Relaxed structures from a DFT study of the Σ9 (111)/(-1-15)[1-10] asymmetric tilt grain boundary in rock-salt TiC

They can include metastable forms and reference structures, such as a clean host or a free molecule. Learned potentials proposed many of the starting structures, and made any amorphous part.

One form of the boundary (37 C and 37 Ti atoms), relaxed in r2SCAN:
74
Lattice="3.0601 0 0 1.53 7.9503 0 -1.53 -0.6733 31.1832" pbc="T T T"
C 2.295 1.327 0.006
C 0.765 3.975 0
Ti 0.765 2.205 1.225
Ti 2.295 4.859 1.234
Ti 3.825 7.515 1.243
C 0.765 0.434 2.503
C 2.295 3.093 2.506
C 3.825 5.747 2.501
Ti 2.295 1.347 3.714
Ti 0.765 3.96 3.691
Ti 2.295 6.629 3.694
C 0.765 2.18 5.006
C 2.295 4.864 5.003
C 3.825 7.518 5.07
Ti 3.825 5.685 6.098
Ti 0.765 0.512 6.151
Ti 2.295 3.106 6.247
C 0.765 3.906 7.443
C 2.295 1.096 7.749
Ti 2.295 5.01 8.367
C 3.825 6.423 8.514
Ti 0.765 -0.149 8.96
C 2.295 1.459 9.092
Ti 0.765 2.913 9.787
C 2.295 4.332 10.233
Ti 0.765 5.857 10.701
C 2.295 7.322 11.019
Ti 2.295 0.822 11.439
C 0.765 2.307 11.787
Ti 2.295 3.77 12.297
C 0.765 5.253 12.694
Ti 2.295 6.736 13.124
C 2.295 0.26 13.491
Ti 0.765 1.723 13.933
C 2.295 3.19 14.34
Ti 0.765 4.669 14.769
C 2.295 6.143 15.183
Ti -0.765 -0.337 15.592
C 0.765 1.134 16
Ti 2.295 2.608 16.415
C 0.765 4.087 16.843
Ti 2.295 5.554 17.25
C 0.765 7.016 17.692
Ti 0.765 0.541 18.059
C 2.295 2.024 18.49
Ti 0.765 3.507 18.886
C 2.295 4.97 19.396
Ti 0.765 6.455 19.744
C 0.765 -0.046 20.165
Ti 2.295 1.42 20.482
C 0.765 2.945 20.95
Ti 2.295 4.364 21.396
C 0.765 5.818 22.091
Ti 2.295 7.426 22.223
C -0.765 0.854 22.669
Ti 0.765 2.267 22.816
C 0.765 6.181 23.434
C 2.295 3.371 23.74
Ti 0.765 4.171 24.936
Ti 2.295 6.765 25.033
Ti -0.765 1.592 25.085
C -0.765 -0.241 26.113
C 0.765 2.413 26.18
C 2.295 5.097 26.177
Ti 0.765 0.648 27.49
Ti 2.295 3.317 27.492
Ti 0.765 5.93 27.469
C -0.765 1.53 28.682
C 0.765 4.184 28.677
C 2.295 6.843 28.68
Ti -0.765 -0.238 29.94
Ti 0.765 2.418 29.949
Ti 2.295 5.072 29.958
C 0.765 5.95 31.178

One form of the boundary (74 C and 74 Ti atoms), relaxed in r2SCAN:
148
Lattice="6.1201 0 0.0002 1.53 7.9503 0 -1.5345 0.451 31.3464" pbc="T T T"
C 2.295 1.325 0.009
C 5.355 1.325 0.01
C 0.765 3.975 0
C 3.825 3.975 0
Ti 2.295 4.856 1.221
Ti 5.355 4.854 1.224
Ti 3.826 7.521 1.231
Ti 6.884 7.52 1.228
Ti 0.762 2.2 1.252
Ti 3.827 2.202 1.252
C 0.769 0.458 2.508
C 3.821 0.458 2.508
C 2.294 3.083 2.53
C 5.356 3.087 2.521
C 3.825 5.732 2.476
C 6.885 5.731 2.473
Ti 2.291 6.637 3.633
Ti 5.358 6.643 3.634
Ti 0.77 3.94 3.703
Ti 3.819 3.944 3.708
Ti 2.295 1.348 3.759
Ti 5.355 1.35 3.784
C 6.884 7.518 4.898
C 2.302 4.83 4.969
C 5.346 4.84 4.975
C 3.825 7.529 4.962
C 0.752 2.196 5.188
C 3.838 2.195 5.188
Ti 6.897 5.738 5.949
Ti 3.809 5.736 5.994
Ti 0.795 0.331 6.168
Ti 3.798 0.33 6.164
Ti 2.292 3.134 6.44
Ti 5.352 3.273 6.354
C 6.879 7.469 7.53
C 0.757 4.331 7.567
C 3.834 4.333 7.553
C 2.29 0.964 7.78
C 3.821 7.363 7.988
Ti 2.27 5.619 8.313
Ti 5.372 5.621 8.309
C 6.883 7.023 8.848
C 2.288 1.921 9.033
Ti 0.669 0.551 9.142
Ti 3.915 0.554 9.139
C 5.355 1.997 9.387
Ti 0.746 3.443 9.735
Ti 3.844 3.468 9.736
C 2.313 4.919 10.219
C 5.334 4.923 10.222
Ti 0.763 6.405 10.748
Ti 3.822 6.394 10.823
C 2.312 7.886 11.12
C 5.333 7.89 11.117
Ti 2.295 1.383 11.567
Ti 5.349 1.441 11.57
C 0.771 2.883 11.862
C 3.815 2.871 11.875
Ti 2.284 4.312 12.324
Ti 5.364 4.329 12.345
C 3.824 5.814 12.744
C 0.761 5.804 12.788
Ti 2.281 7.287 13.21
Ti 5.365 7.288 13.21
C 2.292 0.82 13.582
C 5.354 0.817 13.59
Ti 0.764 2.29 14.025
Ti 3.822 2.298 14.016
C 2.294 3.757 14.418
C 5.353 3.759 14.409
Ti 0.765 5.223 14.837
Ti 3.822 5.224 14.85
C 2.295 6.7 15.262
C 5.351 6.701 15.266
Ti -0.767 0.225 15.673
Ti 2.293 0.225 15.673
C 0.765 1.7 16.081
C 3.821 1.701 16.084
Ti 2.295 3.177 16.496
Ti 5.351 3.178 16.509
C 0.764 4.642 16.937
C 3.822 4.644 16.928
Ti 2.294 6.103 17.33
Ti 5.353 6.111 17.321
C 0.762 7.584 17.756
C 3.824 7.58 17.765
Ti 0.752 1.113 18.137
Ti 3.835 1.114 18.137
C 2.292 2.587 18.603
C 5.355 2.597 18.558
Ti 0.753 4.072 19.001
Ti 3.833 4.089 19.022
C 2.301 5.529 19.471
C 5.345 5.518 19.484
Ti 0.768 6.96 19.776
Ti 3.821 7.018 19.779
C 0.784 0.51 20.229
C 3.804 0.515 20.227
Ti 2.294 2.007 20.523
Ti 5.354 1.995 20.598
C 0.783 3.478 21.125
C 3.803 3.482 21.127
Ti 2.273 4.933 21.611
Ti 5.371 4.958 21.612
C 0.762 6.404 21.959
Ti 2.201 7.847 22.208
Ti 5.447 7.85 22.204
C 3.829 6.48 22.314
C -0.766 1.378 22.498
Ti 0.744 2.78 23.037
Ti 3.847 2.782 23.034
C 2.296 1.038 23.359
C 3.827 7.437 23.567
C -0.762 0.932 23.817
C 2.283 4.067 23.794
C 5.36 4.07 23.779
Ti 3.824 5.267 24.907
Ti 0.765 5.128 24.992
Ti 2.319 8.071 25.183
Ti 5.322 8.07 25.178
Ti -0.78 2.663 25.397
Ti 2.308 2.664 25.352
C 2.279 6.206 26.159
C 5.365 6.205 26.159
C -0.767 0.883 26.449
C 2.292 0.872 26.385
C 0.77 3.561 26.371
C 3.815 3.571 26.377
Ti 2.297 4.457 27.638
Ti 5.347 4.461 27.644
Ti 0.762 7.051 27.563
Ti 3.822 7.053 27.588
Ti 0.759 1.758 27.712
Ti 3.826 1.764 27.713
C 0.76 5.313 28.826
C 3.823 5.318 28.817
C 2.296 7.943 28.838
C 5.348 7.943 28.838
C -0.768 2.669 28.873
C 2.292 2.668 28.871
Ti -0.768 0.881 30.119
Ti 2.291 0.88 30.116
Ti 0.761 3.547 30.123
Ti 3.822 3.545 30.125
Ti 2.289 6.199 30.094
Ti 5.354 6.201 30.094
C 0.761 7.076 31.336
C 3.821 7.076 31.337

One form of the boundary (35 C and 35 Ti atoms), relaxed in r2SCAN:
70
Lattice="3.0601 0 0 1.53 7.9503 -0.0015 0 2.1821 29.5041" pbc="T T T"
C 0 0 0
C 3.06 5.299 0.009
Ti 1.53 0.881 1.225
Ti 3.06 3.545 1.233
Ti 1.53 6.176 1.246
C 3.06 1.763 2.479
C 1.53 4.426 2.51
C 3.06 7.059 2.515
Ti 1.53 2.664 3.647
Ti 1.53 7.914 3.701
Ti 3.06 5.324 3.76
C 1.53 0.861 4.961
C 3.06 3.553 4.979
C 1.53 6.171 5.134
Ti 3.06 1.751 5.981
Ti 1.53 4.358 6.185
Ti 3.06 7.154 6.35
C 1.53 8.24 7.531
C 3.06 4.863 7.754
C 3.06 3.291 7.989
Ti 1.53 1.576 8.242
C 3.06 5.781 9
Ti 1.53 4.356 9.131
Ti 1.53 7.328 9.622
C 1.53 0.827 10.123
Ti 3.06 2.258 10.757
C 1.53 3.729 11.06
Ti 3.06 5.214 11.494
C 1.53 6.687 11.754
Ti 3.06 8.115 12.249
C 3.06 1.67 12.673
Ti 1.53 3.145 13.148
C 3.06 4.626 13.504
Ti 1.53 6.098 13.924
C 3.06 7.567 14.311
Ti 1.53 9.039 14.751
C 1.53 2.56 15.193
Ti 3.06 4.029 15.581
C 1.53 5.501 16.001
Ti 3.06 6.982 16.356
C 1.53 8.456 16.831
Ti 1.53 2.012 17.256
C 3.06 3.44 17.751
Ti 1.53 4.913 18.01
C 3.06 6.398 18.445
Ti 1.53 7.868 18.748
C 3.06 9.299 19.381
Ti 3.06 2.799 19.883
Ti 3.06 5.77 20.373
C 1.53 4.346 20.505
Ti 3.06 8.551 21.262
C 1.53 6.836 21.516
C 1.53 5.264 21.751
C 3.06 1.887 21.974
Ti 1.53 2.973 23.155
Ti 3.06 5.769 23.32
Ti 1.53 8.375 23.523
C 3.06 3.956 24.37
C 1.53 6.574 24.526
C 3.06 9.265 24.543
Ti 1.53 4.802 25.744
Ti 3.06 2.212 25.804
Ti 3.06 7.463 25.857
C 1.53 3.068 26.989
C 3.06 5.701 26.994
C 1.53 8.363 27.025
Ti 3.06 3.95 28.259
Ti 1.53 6.582 28.272
Ti 3.06 9.246 28.279
C 1.53 4.827 29.495

One form of the boundary (37 C and 37 Ti atoms), relaxed in r2SCAN:
74
Lattice="3.0601 0 0 1.53 7.9503 -0.0005 -1.53 0.6032 31.6276" pbc="T T T"
C 2.295 1.326 0.01
C 0.765 3.975 0
Ti 2.295 4.857 1.22
Ti 3.825 7.52 1.225
Ti 0.765 2.204 1.254
C 0.765 0.464 2.504
C 2.295 3.091 2.534
C 3.825 5.727 2.472
Ti 2.295 6.639 3.625
Ti 0.765 3.958 3.707
Ti 2.295 1.355 3.756
C 3.825 7.524 4.891
C 2.295 4.844 4.995
C 0.765 2.191 5.228
Ti 3.825 5.764 5.989
Ti 0.765 0.313 6.105
Ti 2.295 3.276 6.397
C 0.765 4.361 7.583
C 3.825 7.567 7.601
Ti 2.295 5.593 8.442
C 3.825 7.073 8.881
Ti 0.765 0.639 9.247
C 2.295 2.054 9.528
Ti 0.765 3.479 9.948
C 2.295 4.972 10.368
Ti 0.765 6.481 10.858
C 2.295 7.968 11.244
Ti 2.295 1.487 11.699
C 0.765 2.956 12.037
Ti 2.295 4.416 12.483
C 0.765 5.885 12.908
Ti 2.295 7.36 13.326
C 2.295 0.893 13.729
Ti 0.765 2.369 14.16
C 2.295 3.833 14.56
Ti 0.765 5.304 14.98
C 2.295 6.777 15.399
Ti 0.765 8.251 15.813
C 0.765 1.774 16.229
Ti 2.295 3.248 16.647
C 0.765 4.718 17.068
Ti 2.295 6.183 17.467
C 0.765 7.658 17.898
Ti 0.765 1.192 18.301
C 2.295 2.666 18.72
Ti 0.765 4.136 19.145
C 2.295 5.595 19.59
Ti 0.765 7.065 19.928
C 0.765 0.583 20.384
Ti 2.295 2.07 20.77
C 0.765 3.579 21.259
Ti 2.295 5.073 21.68
C 0.765 6.498 22.099
Ti 2.295 7.912 22.38
C -0.765 1.479 22.746
Ti 0.765 2.958 23.186
C -0.765 0.984 24.026
C 2.295 4.191 24.045
Ti 0.765 5.275 25.231
Ti 2.295 8.239 25.522
Ti -0.765 2.787 25.639
C 2.295 6.36 26.399
C 0.765 3.708 26.633
C -0.765 1.027 26.736
Ti 2.295 4.594 27.92
Ti 0.765 7.196 27.871
Ti 0.765 1.913 28.002
C 0.765 5.461 29.093
C 2.295 8.087 29.124
C -0.765 2.824 29.155
Ti -0.765 1.031 30.403
Ti 0.765 3.695 30.408
Ti 2.295 6.348 30.374
C 0.765 7.225 31.618
